Relaxed structures from a DFT study of interstitial H in amorphous Ga-Zn oxide (Ga:Zn = 1:1)

They can include metastable forms and reference structures, such as a clean host or a free molecule. Learned potentials proposed many of the starting structures, and made any amorphous part.

A periodic cell (Ga36HO90Zn36, charge +1), relaxed in r2SCAN:
163
Lattice="12.6413 0 0 0 12.6413 0 0 0 12.6413" pbc="T T T"
O 11.28 1.401 0.086
O 7.949 12.005 0.168
Ga 10.431 2.944 0.358
O 5.483 9.702 0.375
Zn 8.881 7.827 0.495
H 3.885 8.291 0.516
O 3.895 2.626 0.56
O 11.453 4.477 0.671
O 3.135 7.835 0.943
Ga 4.165 10.949 0.918
O 8.894 5.598 0.973
O 6.355 4.426 1.14
Ga 11.568 9.264 1.067
Zn 12.27 0.244 1.197
Zn 7.65 0.99 1.239
O 11.102 11.135 1.304
Zn 2.601 1.211 1.426
O 10.776 7.603 1.512
O 9.053 2.731 1.62
Zn 6.311 8.232 1.648
Zn 7.246 10.865 1.614
O 1.339 12.317 1.642
Ga 5.288 3.023 1.704
O 8.063 9.095 1.841
Ga 10.827 5.824 1.926
Ga 8.008 4.368 2.076
O 5.503 11.684 2.106
O 0.457 9.233 2.233
O 1.457 2.605 2.492
O 6.603 1.985 2.559
O 3.262 10.37 2.569
Ga 1.44 10.779 2.609
O 12.595 5.782 2.726
O 8.493 12.149 2.755
Zn 3.544 8.435 2.929
Ga 10.285 11.712 2.911
O 11.334 0.606 3.087
O 3.616 0.997 3.142
Zn 10.131 2.129 3.123
Ga 0.616 4.124 3.132
O 9.814 4.9 3.229
O 5.38 7.916 3.225
O 4.419 3.582 3.334
Zn 0.554 7.558 3.347
Zn 9.019 8.98 3.53
Ga 4.646 12.234 3.619
O 7.182 4.838 3.678
Ga 2.829 2.585 3.833
O 10.511 10.206 3.865
O 11.791 3.183 4.018
O 2.407 7.338 3.987
Ga 7.042 1.762 4.293
O 1.998 4.282 4.411
O 9.643 7.44 4.444
O 0.919 11.241 4.389
Zn 7.661 11.478 4.404
Zn 12.572 1.373 4.507
Ga 5.622 4.333 4.538
O 8.876 1.805 4.563
Zn 8.416 5.952 4.617
O 7.433 9.638 4.573
O 6.185 0.127 4.775
Ga 10.689 4.445 4.788
Ga 6.206 8.341 4.817
Ga 2.909 5.819 4.861
Zn 12.046 10.15 4.969
O 1.874 1.494 5.205
O 12.617 8.269 5.166
O 3.827 11.672 5.288
O 4.646 5.583 5.441
Ga 2.04 12.242 5.447
O 6.338 2.915 5.53
O 11.634 5.775 5.606
O 7.174 6.978 5.75
Ga 10.941 7.562 5.688
O 9.016 11.78 5.745
Ga 9.658 0.846 5.946
O 11.472 0.88 6.057
O 9.278 4.387 6.051
O 5.004 8.458 6.183
Zn 5.272 0.031 6.464
O 2.102 6.187 6.54
Zn 1.519 8.144 6.461
Zn 4.136 10.04 6.593
O 10.86 9.531 6.7
Zn 7.752 3.13 6.896
Zn 0.281 5.726 7.024
Zn 5.426 6.688 6.987
Ga 9.24 10.495 7.003
O 2.341 9.714 7.14
Zn 2.515 1.873 7.224
O 1.411 12.405 7.178
O 9.928 6.984 7.274
Ga 8.153 7.505 7.271
O 8.783 1.562 7.38
O 3.532 3.526 7.386
Ga 10.169 5.15 7.526
O 7.958 9.284 7.586
Zn 12.336 1.026 7.729
O 4.324 0.983 7.821
O 11.812 4.411 7.943
Ga 2.992 5.148 7.872
O 5.317 11.093 7.871
O 0.219 7.564 8.011
Ga 11.74 9.017 8.284
Ga 1.679 10.972 8.306
O 1.05 2.139 8.435
O 6.592 3.549 8.405
O 7.033 6.575 8.382
O 4.222 6.326 8.483
O 9.313 11.494 8.529
Zn 4.847 2.807 8.667
Zn 6.443 9.724 8.762
Ga 9.248 0.639 8.922
O 9.209 4.547 8.96
O 0.143 10.355 9.026
Ga 0.47 3.681 9.111
O 1.631 5.105 9.13
Ga 4.473 12.254 9.091
O 10.949 1.423 9.23
Ga 7.386 4.985 9.168
O 2.829 11.604 9.64
Zn 0.952 6.894 9.721
O 10.595 8.805 9.659
Zn 10.411 3.256 9.799
O 5.315 8.557 10.038
Ga 4.164 7.13 10.114
Zn 9.365 10.261 10.093
O 8.12 1.064 10.252
O 4.141 2.576 10.481
O 7.404 10.175 10.523
O 5.376 12.623 10.593
O 12.192 3.563 10.687
O 2.45 7.6 10.742
Zn 11.632 0.726 10.938
Zn 12.231 10.695 10.894
O 10.551 11.669 10.925
O 7.243 4.742 11.005
Zn 7.194 12.177 11.036
O 12.279 6.526 11.116
Zn 7.54 2.655 11.164
Ga 10.97 7.899 11.241
O 9.441 6.858 11.3
O 4.351 5.773 11.445
O 0.612 12.331 11.371
O 9.436 3.462 11.534
Ga 6.323 8.992 11.519
Ga 2.349 11.889 11.471
Zn 3.311 3.83 11.636
Ga 4.78 1.388 11.79
Ga 8.901 5.248 11.775
Ga 12.619 4.889 11.906
O 12.532 9.097 12.027
Zn 1.77 8.827 12.155
O 1.753 4.754 12.335
Zn 6.043 5.657 12.348
O 10.018 9.255 12.321
O 2.819 10.357 12.348
O 6.429 1.847 12.504
Zn 2.729 6.34 12.457
O 6.824 7.477 12.52
O 3.61 0.088 12.614
Zn 9.684 11.246 12.581

A periodic cell (Ga36HO90Zn36, charge +1), relaxed in HSE06:
163
Lattice="12.6413 0 0 0 12.6413 0 0 0 12.6413" pbc="T T T"
O 11.301 1.423 0.097
O 7.951 12.005 0.178
Ga 10.43 2.953 0.354
O 5.489 9.705 0.378
Zn 8.891 7.828 0.495
H 3.87 8.289 0.508
O 3.908 2.618 0.569
O 11.451 4.483 0.66
O 3.124 7.827 0.922
Ga 4.159 10.937 0.924
O 8.895 5.591 0.968
O 6.355 4.422 1.136
Ga 11.573 9.264 1.063
Zn 12.251 0.254 1.238
Zn 7.639 0.994 1.236
O 11.092 11.133 1.323
Zn 2.604 1.198 1.429
O 10.792 7.595 1.498
O 9.061 2.74 1.622
Zn 6.322 8.241 1.646
Zn 7.24 10.868 1.62
O 1.329 12.311 1.633
Ga 5.286 3.033 1.714
O 8.071 9.097 1.84
Ga 10.832 5.822 1.92
Ga 8.007 4.372 2.068
O 5.485 11.67 2.122
O 0.436 9.242 2.251
O 1.461 2.614 2.487
O 3.242 10.34 2.544
O 6.596 1.986 2.562
Ga 1.438 10.779 2.604
O 12.589 5.768 2.733
O 8.482 12.143 2.766
Zn 3.542 8.411 2.91
Ga 10.269 11.714 2.919
O 11.317 0.607 3.1
O 3.613 1.001 3.147
Zn 10.122 2.14 3.139
Ga 0.618 4.119 3.139
O 9.823 4.908 3.226
O 5.379 7.905 3.214
O 4.423 3.58 3.341
Zn 0.552 7.551 3.348
Zn 9.009 8.988 3.546
Ga 4.661 12.26 3.628
O 7.183 4.845 3.664
Ga 2.824 2.585 3.826
O 10.491 10.228 3.894
O 11.791 3.19 4.027
O 2.405 7.31 3.962
Ga 7.044 1.77 4.293
O 2.002 4.275 4.407
O 0.931 11.247 4.383
Zn 7.66 11.484 4.427
Zn 12.556 1.382 4.532
Ga 5.629 4.341 4.531
O 9.643 7.445 4.452
O 7.4 9.645 4.545
O 8.871 1.79 4.572
Zn 8.419 5.947 4.624
O 6.183 0.144 4.782
Ga 10.702 4.47 4.781
Ga 6.196 8.337 4.803
Ga 2.906 5.812 4.856
Zn 12.057 10.141 4.941
O 1.875 1.491 5.202
O 12.614 8.27 5.171
O 3.83 11.677 5.281
O 4.641 5.578 5.433
Ga 2.045 12.243 5.446
O 6.355 2.934 5.521
O 11.63 5.788 5.623
O 7.173 6.989 5.739
Ga 10.934 7.572 5.697
O 8.998 11.78 5.777
Ga 9.65 0.84 5.956
O 9.285 4.395 6.034
O 11.459 0.876 6.069
O 4.999 8.46 6.167
Zn 5.268 0.016 6.473
O 2.098 6.184 6.529
Zn 1.512 8.142 6.472
Zn 4.135 10.035 6.6
O 10.854 9.516 6.71
Zn 7.748 3.116 6.912
Zn 0.274 5.735 7.044
Zn 5.417 6.694 6.977
Ga 9.249 10.488 7.017
O 2.342 9.713 7.143
Zn 2.517 1.884 7.22
O 1.411 12.396 7.172
O 9.913 6.981 7.271
Ga 8.143 7.507 7.261
O 8.788 1.555 7.391
O 3.532 3.534 7.403
Ga 10.161 5.152 7.513
O 7.957 9.284 7.583
Zn 12.332 1.012 7.741
O 4.322 0.981 7.823
O 11.795 4.407 7.941
Ga 2.988 5.158 7.863
O 5.314 11.094 7.875
O 0.218 7.57 8.017
Ga 11.74 9.018 8.288
Ga 1.682 10.971 8.304
O 1.042 2.149 8.415
O 6.593 3.547 8.42
O 7.028 6.564 8.362
O 4.208 6.338 8.476
O 9.332 11.487 8.537
Zn 4.843 2.807 8.676
Zn 6.453 9.733 8.774
Ga 9.258 0.629 8.93
O 9.202 4.541 8.941
O 0.147 10.353 9.016
Ga 0.461 3.681 9.096
O 1.607 5.113 9.092
Ga 4.472 12.258 9.091
O 10.95 1.417 9.243
Ga 7.388 4.988 9.163
O 2.836 11.599 9.632
Zn 0.955 6.893 9.726
O 10.612 8.805 9.671
Zn 10.414 3.263 9.79
O 5.326 8.55 10.045
Ga 4.172 7.131 10.108
Zn 9.373 10.254 10.103
O 8.122 1.058 10.244
O 4.14 2.565 10.492
O 7.407 10.175 10.532
O 5.372 12.62 10.591
O 12.194 3.577 10.673
O 2.461 7.597 10.734
Zn 12.232 10.696 10.886
O 10.55 11.669 10.94
Zn 11.639 0.721 10.957
O 7.257 4.752 10.998
Zn 7.192 12.185 11.047
O 12.295 6.533 11.132
Zn 7.547 2.654 11.153
O 9.463 6.851 11.306
Ga 10.982 7.898 11.251
O 0.628 12.325 11.334
O 4.362 5.774 11.434
O 9.441 3.466 11.53
Ga 6.324 8.993 11.523
Ga 2.359 11.888 11.463
Zn 3.313 3.811 11.655
Ga 4.784 1.38 11.793
Ga 8.906 5.25 11.775
Ga 12.622 4.887 11.901
O 12.541 9.105 12.032
Zn 1.782 8.834 12.139
O 1.752 4.749 12.323
Zn 6.054 5.661 12.339
O 10.031 9.254 12.324
O 2.834 10.36 12.332
Zn 2.737 6.331 12.428
O 6.436 1.839 12.487
O 6.832 7.482 12.516
O 3.61 0.087 12.61
Zn 9.688 11.243 12.593

A periodic cell (Ga36HO90Zn36, charge -1), relaxed in r2SCAN:
163
Lattice="12.6413 0 0 0 12.6413 0 0 0 12.6413" pbc="T T T"
Zn 2.635 6.383 0.006
O 7.906 11.921 0.136
Ga 10.435 2.901 0.284
O 5.646 9.734 0.51
O 3.995 2.744 0.605
O 11.464 4.43 0.612
Zn 12.301 0.002 0.802
Zn 8.947 7.753 0.839
Ga 4.209 10.882 0.846
O 8.977 5.71 0.86
H 4.73 12.34 0.921
Ga 11.645 9.211 1.001
O 6.543 4.382 1.123
O 11.025 11.043 1.16
Zn 7.754 0.935 1.25
Zn 2.569 1.3 1.271
O 2.529 7.757 1.262
O 1.391 12.316 1.454
O 9.092 2.765 1.595
O 10.93 7.588 1.643
Zn 7.241 10.852 1.61
Ga 5.469 2.962 1.655
Zn 6.349 8.24 1.759
Ga 11.039 5.796 1.905
O 8.115 9.088 2.021
Ga 8.182 4.47 2.082
O 0.428 9.377 2.365
O 1.584 2.584 2.478
O 3.369 10.324 2.464
Ga 1.602 10.87 2.5
O 6.626 1.829 2.583
O 0.179 5.735 2.577
Zn 1.067 7.487 2.738
O 8.596 12.233 2.664
Ga 10.352 11.738 2.807
Zn 3.685 8.417 2.898
O 11.44 0.597 2.974
Zn 10.206 2.072 3.038
O 3.686 0.898 3.073
Ga 0.753 4.09 3.126
O 9.921 4.906 3.116
O 5.996 11.111 3.078
O 4.564 3.551 3.309
O 5.52 7.995 3.414
O 7.243 5.008 3.607
Zn 9.106 9.047 3.677
Ga 4.801 12.278 3.736
Ga 2.984 2.55 3.775
O 10.582 10.264 3.807
O 11.889 3.213 3.955
O 2.508 7.429 4.098
O 1.07 11.328 4.248
Ga 7.112 1.842 4.329
Zn 7.572 11.508 4.274
Zn 12.622 1.35 4.418
O 2.142 4.292 4.363
O 9.658 7.398 4.417
Zn 12.336 9.915 4.358
O 8.957 1.905 4.493
Ga 5.69 4.455 4.479
Ga 10.757 4.461 4.72
Zn 8.438 5.962 4.744
Ga 2.936 5.853 4.918
O 6.227 0.321 4.99
Ga 6.364 8.432 5.007
O 7.745 9.67 5.08
O 1.96 1.534 5.159
O 12.62 8.298 5.27
O 3.881 11.71 5.366
Ga 2.104 12.289 5.401
O 6.45 3.097 5.476
O 4.691 5.641 5.458
O 11.666 5.807 5.544
O 9.021 11.837 5.551
Ga 10.931 7.605 5.68
Ga 9.67 0.857 5.854
O 9.316 4.402 5.937
O 7.222 6.976 5.892
O 11.48 1.005 5.983
Zn 1.517 8.165 6.416
O 5.162 8.553 6.389
Zn 5.298 0.09 6.613
O 2.092 6.202 6.574
Zn 4.127 10.084 6.604
O 10.558 9.345 6.66
Ga 8.959 10.393 6.699
Zn 7.782 3.19 6.908
Zn 0.224 5.82 7.044
Zn 5.424 6.679 7.078
O 2.346 9.707 7.143
O 1.379 12.439 7.092
Zn 2.449 1.888 7.207
O 8.717 1.556 7.26
O 9.914 6.881 7.322
O 3.425 3.565 7.404
Ga 10.14 5.067 7.494
Ga 8.174 7.465 7.461
Zn 12.272 1.025 7.689
O 4.237 1.011 7.913
O 11.799 4.383 7.862
Ga 2.922 5.186 7.946
O 7.941 9.221 7.862
O 5.245 11.128 7.981
O 0.173 7.595 8.058
Ga 11.612 9.021 8.146
Ga 1.566 10.98 8.206
O 6.503 3.595 8.302
O 9.124 11.49 8.253
O 0.986 2.12 8.443
O 6.978 6.547 8.492
Zn 4.79 2.86 8.629
O 4.178 6.327 8.584
Ga 9.073 0.589 8.788
O 9.087 4.288 8.774
Zn 6.28 9.658 8.808
O 12.601 10.441 8.824
Ga 0.411 3.687 9.075
O 10.809 1.332 9.155
Ga 7.34 4.924 9.185
O 1.523 5.154 9.156
Ga 4.319 12.255 9.171
O 2.635 11.62 9.586
O 10.603 8.874 9.66
Zn 9.15 10.217 9.733
Zn 10.321 3.159 9.779
Zn 0.895 7 9.795
O 7.965 1.026 10.152
Ga 4.09 7.129 10.234
O 5.271 8.528 10.172
O 4.407 2.865 10.509
O 12.084 3.586 10.622
O 7.324 10.172 10.555
O 9.354 6.532 10.691
Zn 12.033 10.468 10.747
O 5.195 12.592 10.709
Zn 11.35 0.522 10.837
O 2.401 7.635 10.822
O 10.314 11.475 10.795
O 7.152 4.664 11.009
Ga 10.689 7.698 11.073
Zn 7.06 12.174 11.056
Zn 7.43 2.595 11.178
O 12.188 6.564 11.164
Ga 2.115 11.996 11.4
O 0.303 12.136 11.394
O 9.357 3.405 11.509
O 4.311 5.874 11.648
Ga 6.354 8.954 11.601
Zn 3.359 3.922 11.681
Ga 8.828 5.207 11.718
Ga 4.647 1.482 11.751
Ga 12.599 4.884 11.834
O 2.873 0.879 11.99
O 0.018 9.191 12.085
O 2.905 10.535 12.226
O 1.724 4.763 12.258
Zn 1.902 8.908 12.333
O 9.979 8.941 12.324
Zn 6.052 5.655 12.409
O 6.38 1.751 12.547
Zn 9.551 10.966 12.465
O 11.156 1.303 12.617
O 6.887 7.464 12.625

A periodic cell (Ga36HO90Zn36, charge -1), relaxed in HSE06:
163
Lattice="12.6413 0 0 0 12.6413 0 0 0 12.6413" pbc="T T T"
O 7.908 11.911 0.148
Ga 10.433 2.906 0.281
O 5.646 9.734 0.506
O 4.011 2.737 0.613
O 11.456 4.438 0.593
Zn 8.958 7.75 0.835
Ga 4.204 10.871 0.849
Zn 12.301 12.636 0.8
O 8.968 5.704 0.855
H 4.722 12.335 0.93
Ga 11.651 9.207 0.996
O 6.537 4.382 1.123
O 2.526 7.745 1.234
O 11.027 11.037 1.171
Zn 7.732 0.928 1.254
Zn 2.577 1.285 1.286
O 1.387 12.308 1.466
O 9.101 2.775 1.595
O 10.943 7.576 1.623
Zn 7.236 10.845 1.62
Ga 5.46 2.981 1.679
Zn 6.363 8.242 1.751
Ga 11.046 5.789 1.899
O 8.125 9.083 2.018
Ga 8.179 4.47 2.074
O 0.426 9.37 2.365
O 3.357 10.302 2.45
O 1.595 2.593 2.477
Ga 1.602 10.86 2.504
O 6.626 1.847 2.587
O 0.179 5.714 2.57
Zn 1.082 7.465 2.69
O 8.594 12.225 2.671
Ga 10.349 11.737 2.811
Zn 3.683 8.4 2.89
O 11.423 0.599 2.983
Zn 10.19 2.072 3.05
O 3.692 0.906 3.086
Ga 0.755 4.083 3.135
O 9.929 4.911 3.111
O 5.984 11.128 3.077
O 4.562 3.555 3.323
O 5.523 7.994 3.397
O 7.245 5.006 3.6
Zn 9.111 9.052 3.686
Ga 2.978 2.55 3.778
O 10.583 10.277 3.82
Ga 4.803 12.291 3.751
O 11.89 3.22 3.963
O 2.504 7.397 4.059
Ga 7.104 1.847 4.332
Zn 12.341 9.906 4.35
O 1.084 11.317 4.25
Zn 7.565 11.509 4.279
Zn 12.6 1.355 4.432
O 2.141 4.285 4.369
O 9.664 7.401 4.42
O 8.944 1.889 4.502
Ga 5.695 4.462 4.481
Ga 10.767 4.481 4.712
Zn 8.441 5.962 4.74
Ga 2.929 5.85 4.913
O 6.218 0.333 4.994
Ga 6.358 8.432 4.989
O 7.734 9.668 5.064
O 1.958 1.527 5.161
O 12.61 8.321 5.318
O 4.684 5.638 5.449
O 3.876 11.714 5.37
Ga 2.099 12.286 5.405
O 6.46 3.11 5.473
O 11.665 5.819 5.549
O 8.998 11.833 5.574
Ga 10.925 7.612 5.689
Ga 9.658 0.847 5.86
O 9.326 4.406 5.924
O 7.218 6.983 5.875
O 11.463 0.995 5.989
O 5.148 8.552 6.353
Zn 1.501 8.171 6.462
Zn 5.289 0.078 6.62
O 2.091 6.207 6.567
Zn 4.125 10.081 6.616
O 10.542 9.342 6.68
Ga 8.956 10.393 6.714
Zn 7.779 3.177 6.919
Zn 0.22 5.829 7.049
Zn 5.416 6.694 7.063
O 1.366 12.425 7.09
Zn 2.453 1.906 7.201
O 2.354 9.705 7.174
O 8.719 1.547 7.268
O 9.899 6.88 7.311
O 3.43 3.577 7.42
Ga 8.163 7.47 7.443
Ga 10.136 5.071 7.479
Zn 12.268 1.015 7.691
O 7.921 9.221 7.844
O 4.234 1.014 7.915
O 11.789 4.391 7.858
Ga 2.922 5.199 7.937
O 5.236 11.132 7.989
O 0.165 7.599 8.071
Ga 11.607 9.025 8.152
Ga 1.566 10.982 8.215
O 6.515 3.583 8.325
O 9.124 11.485 8.266
O 0.976 2.136 8.415
O 6.979 6.536 8.468
Zn 4.791 2.862 8.639
O 4.171 6.341 8.575
Ga 9.078 0.582 8.793
O 9.09 4.296 8.762
Zn 6.291 9.678 8.827
O 12.606 10.434 8.828
Ga 0.406 3.694 9.058
O 1.513 5.159 9.128
O 10.807 1.327 9.16
Ga 7.348 4.928 9.179
Ga 4.313 12.265 9.174
O 2.631 11.637 9.587
O 10.603 8.871 9.663
Zn 10.324 3.166 9.769
Zn 0.9 6.994 9.8
Zn 9.161 10.222 9.75
O 7.97 1.018 10.149
Ga 4.101 7.131 10.225
O 5.281 8.526 10.176
O 4.405 2.851 10.518
O 12.089 3.596 10.605
O 7.329 10.171 10.564
O 9.37 6.527 10.704
O 5.191 12.59 10.707
Zn 11.352 0.526 10.848
O 2.414 7.635 10.812
Zn 12.039 10.476 10.751
O 10.322 11.477 10.81
O 7.168 4.669 11.001
Ga 10.697 7.696 11.073
Zn 7.056 12.185 11.074
Zn 7.434 2.594 11.166
O 12.194 6.566 11.166
Ga 2.122 12.005 11.404
O 0.313 12.142 11.396
O 9.363 3.404 11.504
O 4.322 5.87 11.63
Ga 6.357 8.954 11.604
Zn 3.36 3.904 11.697
Ga 8.837 5.201 11.718
Ga 4.655 1.477 11.759
Ga 12.599 4.881 11.825
O 2.882 0.879 12.003
O 0.023 9.196 12.087
O 1.721 4.761 12.24
O 2.906 10.542 12.221
Zn 1.909 8.912 12.321
O 9.992 8.938 12.322
Zn 6.061 5.654 12.397
O 6.392 1.734 12.53
Zn 9.557 10.965 12.477
O 11.175 1.321 12.622
Zn 2.647 6.38 12.609
O 6.888 7.466 12.618

A periodic cell (Ga36O90Zn36), relaxed in r2SCAN:
162
Lattice="12.6413 0 0 0 12.6413 0 0 0 12.6413" pbc="T T T"
O 11.257 1.344 0.053
Zn 2.725 6.392 0.066
O 7.973 11.941 0.136
Ga 10.492 2.929 0.332
O 5.708 9.682 0.454
O 4.034 2.873 0.556
O 11.517 4.469 0.666
Zn 8.967 7.779 0.762
Zn 12.341 0.028 0.925
O 9.005 5.701 0.906
Ga 11.711 9.184 1.049
O 6.537 4.449 1.142
O 2.955 7.882 1.085
Ga 4.245 10.628 1.1
Zn 7.636 0.917 1.234
O 11.067 11.026 1.252
Zn 2.544 1.298 1.367
O 9.132 2.793 1.623
Zn 7.239 10.814 1.573
Ga 5.4 3.094 1.718
O 10.875 7.614 1.671
Zn 6.338 8.129 1.669
O 1.364 12.293 1.686
Ga 10.978 5.818 1.926
O 8.083 9.066 1.948
Ga 8.167 4.445 2.103
O 5.48 11.661 2.11
O 0.432 9.275 2.403
O 6.642 1.958 2.547
O 1.537 2.643 2.477
O 0.071 5.78 2.737
O 3.287 10.277 2.695
Ga 1.488 10.781 2.669
O 8.493 12.13 2.709
Ga 10.304 11.707 2.843
Zn 3.532 8.254 2.884
O 11.366 0.571 3.046
O 3.649 1.031 3.068
Zn 10.193 2.092 3.075
Ga 0.688 4.117 3.159
O 9.884 4.951 3.187
O 5.412 7.871 3.266
O 4.506 3.615 3.354
Zn 0.629 7.561 3.387
Zn 9.018 9.02 3.645
Ga 4.662 12.289 3.62
O 7.251 4.887 3.681
Ga 2.908 2.599 3.818
O 10.48 10.272 3.911
O 11.842 3.185 3.999
O 2.432 7.384 4.213
Ga 7.088 1.78 4.282
O 2.07 4.277 4.43
O 0.942 11.283 4.427
Zn 7.653 11.488 4.357
Zn 12.599 1.317 4.452
O 8.924 1.807 4.515
O 9.641 7.454 4.502
Ga 5.692 4.377 4.558
Zn 8.442 5.965 4.705
O 7.411 9.659 4.67
O 6.195 0.158 4.774
Ga 10.749 4.465 4.756
Ga 6.201 8.327 4.87
Zn 12.08 10.132 4.881
Ga 2.949 5.796 4.97
O 1.908 1.509 5.178
O 12.622 8.28 5.192
O 3.855 11.713 5.295
O 6.396 2.936 5.512
O 4.706 5.599 5.492
Ga 2.07 12.272 5.471
O 11.682 5.791 5.599
Ga 10.956 7.571 5.721
O 8.973 11.808 5.724
O 7.191 6.99 5.819
Ga 9.679 0.847 5.905
O 11.492 0.894 6.038
O 9.318 4.411 5.986
O 5.027 8.464 6.267
Zn 1.597 8.142 6.38
Zn 5.287 0.05 6.484
O 2.12 6.177 6.623
Zn 4.142 10.06 6.597
O 10.819 9.504 6.677
Zn 7.796 3.183 6.898
Ga 9.219 10.501 6.949
Zn 0.272 5.793 7.092
Zn 5.443 6.68 7.084
O 2.33 9.753 7.104
Zn 2.486 1.887 7.238
O 1.443 12.462 7.194
O 8.779 1.579 7.319
O 9.938 6.954 7.308
Ga 8.175 7.523 7.338
O 3.463 3.559 7.384
Ga 10.161 5.12 7.521
O 7.974 9.305 7.647
Zn 12.312 1.055 7.731
O 4.324 1.007 7.837
O 11.81 4.424 7.946
O 5.293 11.118 7.91
Ga 2.977 5.166 7.984
O 0.244 7.606 8.037
Ga 11.749 9.046 8.244
O 6.527 3.698 8.257
Ga 1.662 10.989 8.29
O 1.021 2.159 8.464
O 7.049 6.622 8.455
O 9.346 11.54 8.452
Zn 4.857 2.867 8.595
O 4.238 6.313 8.589
O 9.131 4.35 8.816
Zn 6.402 9.722 8.784
Ga 9.193 0.67 8.867
O 0.092 10.427 8.974
Ga 0.456 3.71 9.133
Ga 4.428 12.282 9.127
O 10.909 1.406 9.232
Ga 7.387 4.996 9.176
O 1.584 5.158 9.199
O 10.592 8.851 9.618
O 2.768 11.625 9.644
Zn 10.393 3.253 9.818
Zn 0.97 7.014 9.803
Zn 9.311 10.289 9.962
O 5.349 8.559 10.096
O 8.043 1.056 10.187
Ga 4.131 7.182 10.205
O 4.301 2.813 10.438
O 7.411 10.186 10.523
O 5.277 0.008 10.663
O 12.153 3.614 10.692
O 9.386 6.552 10.743
O 2.46 7.742 10.748
Zn 11.518 0.607 10.906
Zn 12.215 10.554 10.892
O 10.511 11.532 10.93
O 7.199 4.667 10.994
Ga 10.732 7.717 11.062
Zn 7.11 12.211 11.069
Zn 7.528 2.626 11.19
O 12.234 6.602 11.151
Ga 6.419 8.938 11.54
Ga 2.29 11.989 11.47
O 0.488 12.232 11.482
O 9.422 3.434 11.551
Zn 3.396 3.993 11.629
O 4.347 5.88 11.57
Ga 4.718 1.553 11.751
Ga 8.851 5.223 11.757
Ga 0.001 4.944 11.881
O 0.119 9.215 12.155
O 3.138 0.716 12.268
O 1.769 4.837 12.286
Zn 2.006 8.914 12.343
O 10.049 8.985 12.296
Zn 6.061 5.651 12.364
O 3.027 10.567 12.382
O 6.433 1.759 12.494
O 6.964 7.434 12.534
Zn 9.638 11.024 12.547
